Relaxed structures from a DFT study of the aqueous cleavage of the Si-O bond of Si(OSiH3)2(CH3)-OSiH3 (a cluster model of a low-k organosilicate) by NH2OH (by its O); 3 further explicit waters

They can include metastable forms and fragments. Learned potentials proposed many of the starting structures.

The reactants' complex (1 C, 21 H, 1 N, 7 O and 4 Si atoms, singlet), relaxed in B3LYP-D4 in a continuum of water:
34
pbc="F F F"
C 0.733 -3.223 -0.547
Si 0.329 -1.449 -0.284
O 1.257 -0.468 -1.185
Si 2.681 0.071 -1.8
O -1.217 -1.097 -0.703
Si -2.782 -1.574 -0.448
O 0.484 -1.033 1.296
Si 1.551 -0.969 2.557
O 0.993 2.863 -0.901
N 1.054 2.659 0.508
O -1.094 1.479 1.783
O -1.24 1.635 -1.82
O -3.069 2.322 0.122
H 0.075 -3.868 0.057
H 1.776 -3.426 -0.254
H 0.612 -3.496 -1.607
H 2.408 0.85 -3.028
H 3.374 0.913 -0.797
H 3.542 -1.091 -2.134
H -3.178 -1.26 0.945
H -3.633 -0.828 -1.399
H -2.902 -3.032 -0.684
H 0.775 -0.733 3.793
H 2.51 0.14 2.34
H 2.29 -2.251 2.653
H 0.168 2.4 -1.202
H 1.223 3.584 0.914
H 1.908 2.118 0.684
H -0.323 1.907 1.304
H -0.917 0.528 1.695
H -1.129 0.689 -1.615
H -1.971 1.917 -1.217
H -3.852 1.754 0.177
H -2.436 1.97 0.801

The products' complex (1 C, 21 H, 1 N, 7 O and 4 Si atoms, singlet), relaxed in B3LYP-D4 in a continuum of water:
34
pbc="F F F"
C -0.138 3.164 -1.041
Si 0.109 1.523 -0.256
O -1.262 0.665 -0.122
Si -2.756 0.411 0.517
O 0.785 1.606 1.225
Si 1.993 2.222 2.162
O 0.409 -1.86 1.278
Si 0.218 -1.309 2.821
O 1.141 0.683 -1.269
N 1.571 -0.609 -0.806
O 0.117 -2.626 -2.671
O -0.156 -0.072 -3.753
O -1.229 -3.294 -0.381
H -0.844 3.762 -0.441
H -0.553 3.054 -2.055
H 0.813 3.715 -1.108
H -2.891 -1.022 0.861
H -2.943 1.241 1.731
H -3.776 0.776 -0.495
H 2.324 3.595 1.708
H 3.194 1.361 2.051
H 1.521 2.255 3.563
H -0.095 -2.495 3.655
H 1.461 -0.669 3.319
H -0.897 -0.338 2.939
H 0.319 0.397 -3.043
H 1.348 -1.255 -1.575
H 0.86 -1.305 0.561
H 0.161 -3.404 -3.247
H 2.592 -0.545 -0.759
H -0.139 -1.005 -3.443
H -0.425 -2.901 -1.888
H -0.705 -2.79 0.288
H -2.124 -2.926 -0.325

An intermediate (1 C, 21 H, 1 N, 7 O and 4 Si atoms, singlet), relaxed in B3LYP-D4 in a continuum of water:
34
pbc="F F F"
C -1.921 0.158 -1.291
Si -0.676 -0.298 0.026
O -1.66 0.228 1.382
Si -3.037 0.975 1.803
O -0.491 -1.828 0.705
Si -1.096 -2.48 2.092
O 0.57 0.77 0.424
Si 0.83 1.57 1.849
O 0.419 -0.962 -1.393
N 1.549 -1.68 -1.002
O 1.003 0.409 -3.674
O 3.744 0.052 -0.779
O 2.019 2.017 -1.625
H -2.202 1.218 -1.177
H -1.58 0 -2.322
H -2.838 -0.435 -1.138
H -3.126 2.345 1.227
H -3.092 1.09 3.284
H -4.236 0.218 1.35
H -2.578 -2.483 2.106
H -0.625 -3.888 2.121
H -0.591 -1.796 3.306
H 2.166 2.202 1.715
H -0.169 2.638 2.089
H 0.857 0.64 3.002
H 2.375 -1.049 -0.82
H 1.313 -2.222 -0.152
H 1.803 -2.341 -1.749
H 0.183 0.711 -4.092
H 0.711 -0.13 -2.897
H 4.002 0.262 0.132
H 3.253 0.851 -1.095
H 1.703 1.607 -2.461
H 1.42 1.634 -0.947
